Relaxed structures from a DFT study of Mo(NO) adsorbed on Mo(111)

They can include metastable forms and reference structures, such as a clean host or a free molecule. Learned potentials proposed many of the starting structures, and made any amorphous part.

A slab (Mo85NO), relaxed in rev-vdW-DF2 with the first 42 atoms held:
87
Lattice="11.7814 0 0 -5.8907 10.203 0 0 0 25" pbc="T T F"
Mo 9.257 0.486 6
Mo 1.683 1.943 6
Mo 5.891 3.401 6
Mo -1.683 4.859 6
Mo 2.525 6.316 6
Mo 6.732 7.774 6
Mo -0.841 9.231 6
Mo 6.732 0.972 6.909
Mo -0.841 2.429 6.909
Mo 3.366 3.887 6.909
Mo 7.574 5.344 6.909
Mo 0 6.802 6.909
Mo 4.208 8.26 6.909
Mo -3.366 9.717 6.909
Mo 0 0 7.818
Mo 4.208 1.458 7.818
Mo 8.415 2.915 7.818
Mo 0.842 4.373 7.818
Mo 5.049 5.83 7.818
Mo -2.525 7.288 7.818
Mo 1.683 8.745 7.818
Mo 9.257 0.486 8.727
Mo 1.683 1.943 8.727
Mo 5.891 3.401 8.727
Mo -1.683 4.859 8.727
Mo 2.525 6.316 8.727
Mo 6.732 7.774 8.727
Mo -0.841 9.231 8.727
Mo 6.732 0.972 9.636
Mo -0.841 2.429 9.636
Mo 3.366 3.887 9.636
Mo 7.574 5.344 9.636
Mo 0 6.802 9.636
Mo 4.208 8.26 9.636
Mo -3.366 9.717 9.636
Mo 0 0 10.545
Mo 4.208 1.458 10.545
Mo 8.415 2.915 10.545
Mo 0.842 4.373 10.545
Mo 5.049 5.83 10.545
Mo -2.525 7.288 10.545
Mo 1.683 8.745 10.545
Mo 9.267 0.493 11.468
Mo 1.682 1.943 11.466
Mo 5.889 3.4 11.47
Mo -1.68 4.859 11.474
Mo 2.526 6.315 11.451
Mo 6.728 7.767 11.471
Mo -0.847 9.234 11.465
Mo 6.731 0.972 12.398
Mo -0.843 2.425 12.408
Mo 3.37 3.868 12.376
Mo 7.577 5.338 12.41
Mo -0.014 6.798 12.393
Mo 4.213 8.263 12.393
Mo -3.368 9.71 12.399
Mo 1.677 8.754 13.237
Mo 4.197 1.455 13.297
Mo 8.407 2.912 13.295
Mo 0.854 4.375 13.305
Mo 5.03 5.821 13.308
Mo -2.518 7.292 13.297
Mo 5.887 10.19 13.295
Mo 2.515 6.326 14.133
Mo 9.239 0.473 14.261
Mo 1.656 1.929 14.275
Mo 5.896 3.399 14.284
Mo -1.695 4.846 14.281
Mo 6.735 7.746 14.278
Mo -0.811 9.234 14.261
Mo 6.717 0.982 15.024
Mo -0.862 2.411 15.025
Mo 7.591 5.34 15.032
Mo -0.011 6.795 15.044
Mo 4.219 8.253 15.042
Mo -3.372 9.711 15.016
Mo 3.362 3.86 15.053
Mo 8.415 2.908 15.749
Mo 4.183 1.442 15.766
Mo 0.915 4.391 15.825
Mo 4.964 5.792 15.83
Mo -2.527 7.293 15.758
Mo 5.899 10.178 15.759
Mo 1.677 8.725 15.91
Mo 2.551 6.232 16.739
N 1.894 8.111 17.67
O 2.231 7.141 18.514

A slab (Mo85NO), relaxed in rev-vdW-DF2 with the first 42 atoms held:
87
Lattice="11.7814 0 0 -5.8907 10.203 0 0 0 25" pbc="T T F"
Mo 9.257 0.486 6
Mo 1.683 1.943 6
Mo 5.891 3.401 6
Mo -1.683 4.859 6
Mo 2.525 6.316 6
Mo 6.732 7.774 6
Mo -0.841 9.231 6
Mo 6.732 0.972 6.909
Mo -0.841 2.429 6.909
Mo 3.366 3.887 6.909
Mo 7.574 5.344 6.909
Mo 0 6.802 6.909
Mo 4.208 8.26 6.909
Mo -3.366 9.717 6.909
Mo 0 0 7.818
Mo 4.208 1.458 7.818
Mo 8.415 2.915 7.818
Mo 0.842 4.373 7.818
Mo 5.049 5.83 7.818
Mo -2.525 7.288 7.818
Mo 1.683 8.745 7.818
Mo 9.257 0.486 8.727
Mo 1.683 1.943 8.727
Mo 5.891 3.401 8.727
Mo -1.683 4.859 8.727
Mo 2.525 6.316 8.727
Mo 6.732 7.774 8.727
Mo -0.841 9.231 8.727
Mo 6.732 0.972 9.636
Mo -0.841 2.429 9.636
Mo 3.366 3.887 9.636
Mo 7.574 5.344 9.636
Mo 0 6.802 9.636
Mo 4.208 8.26 9.636
Mo -3.366 9.717 9.636
Mo 0 0 10.545
Mo 4.208 1.458 10.545
Mo 8.415 2.915 10.545
Mo 0.842 4.373 10.545
Mo 5.049 5.83 10.545
Mo -2.525 7.288 10.545
Mo 1.683 8.745 10.545
Mo -0.853 9.237 11.443
Mo 9.256 0.482 11.459
Mo 1.681 1.94 11.476
Mo 5.89 3.397 11.468
Mo -1.688 4.86 11.469
Mo 2.523 6.314 11.461
Mo 6.74 7.782 11.478
Mo 6.72 0.972 12.385
Mo -0.839 2.414 12.392
Mo 3.369 3.88 12.388
Mo 7.576 5.345 12.39
Mo 0.001 6.792 12.373
Mo 4.218 8.26 12.383
Mo -3.358 9.713 12.412
Mo 4.181 1.44 13.305
Mo 8.409 2.904 13.284
Mo 0.821 4.377 13.293
Mo 5.042 5.833 13.273
Mo -2.528 7.323 13.32
Mo 1.676 8.73 13.286
Mo -5.856 10.202 13.311
Mo 9.23 0.481 14.218
Mo 2.526 6.309 14.244
Mo 6.737 7.785 14.246
Mo -0.824 9.222 14.186
Mo 1.692 1.931 14.258
Mo 5.91 3.413 14.264
Mo -1.712 4.855 14.259
Mo -0.864 2.426 15.007
Mo 3.335 3.939 14.997
Mo 7.551 5.336 15.013
Mo 0.015 6.771 15.042
Mo 4.199 8.254 14.996
Mo 6.758 0.949 15.055
Mo -3.388 9.773 15.402
Mo 5.056 5.813 15.731
Mo 4.262 1.611 15.83
Mo 8.402 2.894 15.755
Mo 0.812 4.381 15.763
Mo -2.453 7.176 15.818
Mo 1.734 8.708 15.807
Mo 5.755 10.201 15.861
Mo -0.808 9.115 16.69
O -4.61 9.678 16.965
N 3.797 0.19 17.082

A slab (Mo85NO), relaxed in rev-vdW-DF2 with the first 42 atoms held:
87
Lattice="11.7814 0 0 -5.8907 10.203 0 0 0 25" pbc="T T F"
Mo 9.257 0.486 6
Mo 1.683 1.943 6
Mo 5.891 3.401 6
Mo -1.683 4.859 6
Mo 2.525 6.316 6
Mo 6.732 7.774 6
Mo -0.841 9.231 6
Mo 6.732 0.972 6.909
Mo -0.841 2.429 6.909
Mo 3.366 3.887 6.909
Mo 7.574 5.344 6.909
Mo 0 6.802 6.909
Mo 4.208 8.26 6.909
Mo -3.366 9.717 6.909
Mo 0 0 7.818
Mo 4.208 1.458 7.818
Mo 8.415 2.915 7.818
Mo 0.842 4.373 7.818
Mo 5.049 5.83 7.818
Mo -2.525 7.288 7.818
Mo 1.683 8.745 7.818
Mo 9.257 0.486 8.727
Mo 1.683 1.943 8.727
Mo 5.891 3.401 8.727
Mo -1.683 4.859 8.727
Mo 2.525 6.316 8.727
Mo 6.732 7.774 8.727
Mo -0.841 9.231 8.727
Mo 6.732 0.972 9.636
Mo -0.841 2.429 9.636
Mo 3.366 3.887 9.636
Mo 7.574 5.344 9.636
Mo 0 6.802 9.636
Mo 4.208 8.26 9.636
Mo -3.366 9.717 9.636
Mo 0 0 10.545
Mo 4.208 1.458 10.545
Mo 8.415 2.915 10.545
Mo 0.842 4.373 10.545
Mo 5.049 5.83 10.545
Mo -2.525 7.288 10.545
Mo 1.683 8.745 10.545
Mo -0.845 9.23 11.432
Mo 9.254 0.483 11.467
Mo 1.676 1.943 11.469
Mo 5.896 3.403 11.466
Mo -1.687 4.858 11.464
Mo 2.525 6.316 11.47
Mo 6.733 7.778 11.475
Mo 6.73 0.974 12.395
Mo -0.837 2.422 12.395
Mo 3.367 3.885 12.384
Mo 7.57 5.342 12.395
Mo 0.003 6.796 12.381
Mo 4.218 8.254 12.404
Mo -3.376 9.709 12.377
Mo 0.008 0.002 13.313
Mo 4.189 1.452 13.258
Mo 8.413 2.896 13.293
Mo 0.827 4.379 13.288
Mo 5.044 5.829 13.287
Mo -2.529 7.297 13.296
Mo 1.674 8.745 13.305
Mo -0.846 9.252 14.185
Mo 9.268 0.471 14.267
Mo 1.713 1.941 14.262
Mo 5.892 3.377 14.27
Mo -1.699 4.857 14.268
Mo 2.527 6.316 14.278
Mo 6.737 7.776 14.298
Mo -0.837 2.433 15.015
Mo 3.362 3.902 15.008
Mo 7.561 5.326 15.018
Mo 0.01 6.773 15.043
Mo 4.213 8.252 15.032
Mo 6.746 0.973 15.075
Mo -3.41 9.752 15.144
Mo 5.046 5.815 15.738
Mo 11.719 0.034 15.786
Mo 8.415 2.898 15.761
Mo 0.813 4.377 15.76
Mo -2.5 7.199 15.804
Mo 1.698 8.704 15.81
Mo 4.23 1.615 15.916
Mo -0.904 9.132 16.624
N -2.579 10.192 17.033
O 3.426 1.208 17.701

A slab (Mo85NO), relaxed in rev-vdW-DF2 with the first 42 atoms held:
87
Lattice="11.7814 0 0 -5.8907 10.203 0 0 0 25" pbc="T T F"
Mo 9.257 0.486 6
Mo 1.683 1.943 6
Mo 5.891 3.401 6
Mo -1.683 4.859 6
Mo 2.525 6.316 6
Mo 6.732 7.774 6
Mo -0.841 9.231 6
Mo 6.732 0.972 6.909
Mo -0.841 2.429 6.909
Mo 3.366 3.887 6.909
Mo 7.574 5.344 6.909
Mo 0 6.802 6.909
Mo 4.208 8.26 6.909
Mo -3.366 9.717 6.909
Mo 0 0 7.818
Mo 4.208 1.458 7.818
Mo 8.415 2.915 7.818
Mo 0.842 4.373 7.818
Mo 5.049 5.83 7.818
Mo -2.525 7.288 7.818
Mo 1.683 8.745 7.818
Mo 9.257 0.486 8.727
Mo 1.683 1.943 8.727
Mo 5.891 3.401 8.727
Mo -1.683 4.859 8.727
Mo 2.525 6.316 8.727
Mo 6.732 7.774 8.727
Mo -0.841 9.231 8.727
Mo 6.732 0.972 9.636
Mo -0.841 2.429 9.636
Mo 3.366 3.887 9.636
Mo 7.574 5.344 9.636
Mo 0 6.802 9.636
Mo 4.208 8.26 9.636
Mo -3.366 9.717 9.636
Mo 0 0 10.545
Mo 4.208 1.458 10.545
Mo 8.415 2.915 10.545
Mo 0.842 4.373 10.545
Mo 5.049 5.83 10.545
Mo -2.525 7.288 10.545
Mo 1.683 8.745 10.545
Mo 1.673 1.946 11.44
Mo 9.259 0.49 11.474
Mo 5.891 3.396 11.467
Mo -1.683 4.857 11.473
Mo 2.528 6.312 11.468
Mo 6.728 7.774 11.464
Mo -0.841 9.232 11.466
Mo 6.741 0.969 12.408
Mo -0.852 2.416 12.366
Mo 3.364 3.888 12.394
Mo 7.574 5.336 12.393
Mo 0.005 6.802 12.39
Mo 4.206 8.257 12.398
Mo -3.361 9.706 12.373
Mo -0.005 0.009 13.304
Mo 4.201 1.452 13.303
Mo 8.433 2.913 13.311
Mo 0.825 4.364 13.299
Mo 5.048 5.807 13.29
Mo -2.539 7.295 13.292
Mo 1.679 8.747 13.282
Mo 1.682 1.935 14.16
Mo -1.667 4.861 14.248
Mo 9.268 0.486 14.31
Mo 5.906 3.38 14.276
Mo 2.545 6.324 14.274
Mo 6.716 7.766 14.268
Mo -0.835 9.236 14.274
Mo 6.743 0.967 15.031
Mo 7.583 5.345 15.016
Mo -0.011 6.831 15.009
Mo 4.196 8.236 15.021
Mo -3.35 9.707 15.045
Mo 3.37 3.862 15.064
Mo -0.864 2.438 15.163
Mo 1.68 8.739 15.738
Mo 4.169 1.434 15.818
Mo 8.359 2.942 15.783
Mo 0.87 4.474 15.825
Mo 5.052 5.804 15.755
Mo -2.55 7.287 15.761
Mo 5.942 10.101 15.815
Mo 1.583 1.83 16.697
N -0.101 3.097 16.974
O 0.347 2.47 18.135

A slab (Mo85NO), relaxed in rev-vdW-DF2 with the first 42 atoms held:
87
Lattice="11.7814 0 0 -5.8907 10.203 0 0 0 25" pbc="T T F"
Mo 9.257 0.486 6
Mo 1.683 1.943 6
Mo 5.891 3.401 6
Mo -1.683 4.859 6
Mo 2.525 6.316 6
Mo 6.732 7.774 6
Mo -0.841 9.231 6
Mo 6.732 0.972 6.909
Mo -0.841 2.429 6.909
Mo 3.366 3.887 6.909
Mo 7.574 5.344 6.909
Mo 0 6.802 6.909
Mo 4.208 8.26 6.909
Mo -3.366 9.717 6.909
Mo 0 0 7.818
Mo 4.208 1.458 7.818
Mo 8.415 2.915 7.818
Mo 0.842 4.373 7.818
Mo 5.049 5.83 7.818
Mo -2.525 7.288 7.818
Mo 1.683 8.745 7.818
Mo 9.257 0.486 8.727
Mo 1.683 1.943 8.727
Mo 5.891 3.401 8.727
Mo -1.683 4.859 8.727
Mo 2.525 6.316 8.727
Mo 6.732 7.774 8.727
Mo -0.841 9.231 8.727
Mo 6.732 0.972 9.636
Mo -0.841 2.429 9.636
Mo 3.366 3.887 9.636
Mo 7.574 5.344 9.636
Mo 0 6.802 9.636
Mo 4.208 8.26 9.636
Mo -3.366 9.717 9.636
Mo 0 0 10.545
Mo 4.208 1.458 10.545
Mo 8.415 2.915 10.545
Mo 0.842 4.373 10.545
Mo 5.049 5.83 10.545
Mo -2.525 7.288 10.545
Mo 1.683 8.745 10.545
Mo 5.894 3.395 11.448
Mo 9.254 0.486 11.471
Mo 1.688 1.945 11.468
Mo -1.687 4.854 11.469
Mo 2.519 6.318 11.463
Mo 6.742 7.78 11.465
Mo -0.842 9.229 11.466
Mo 6.734 0.957 12.384
Mo -0.84 2.424 12.403
Mo 3.361 3.883 12.398
Mo 7.573 5.344 12.398
Mo 0 6.792 12.399
Mo 4.206 8.26 12.401
Mo -3.367 9.712 12.404
Mo 5.044 5.838 13.229
Mo 11.779 0 13.286
Mo 4.217 1.454 13.299
Mo 8.4 2.906 13.302
Mo 0.856 4.37 13.291
Mo -2.535 7.269 13.292
Mo 1.67 8.741 13.293
Mo 5.876 3.417 14.197
Mo 9.252 0.483 14.29
Mo 1.671 1.94 14.291
Mo -1.677 4.84 14.284
Mo 2.563 6.317 14.278
Mo 6.706 7.756 14.279
Mo -0.862 9.21 14.284
Mo 6.73 0.936 15.048
Mo -0.84 2.426 15.027
Mo 0.003 6.788 15.014
Mo 4.187 8.29 15.02
Mo -3.376 9.697 15.021
Mo 3.366 3.88 15.055
Mo 7.576 5.331 15.055
Mo -0.003 0.006 15.738
Mo 4.217 1.413 15.808
Mo 8.415 2.869 15.813
Mo 0.843 4.376 15.752
Mo -2.523 7.261 15.752
Mo 1.655 8.735 15.764
Mo 5.022 5.869 15.862
Mo 5.91 3.323 16.718
N 5.407 4.833 17.716
O 5.007 6.03 17.989
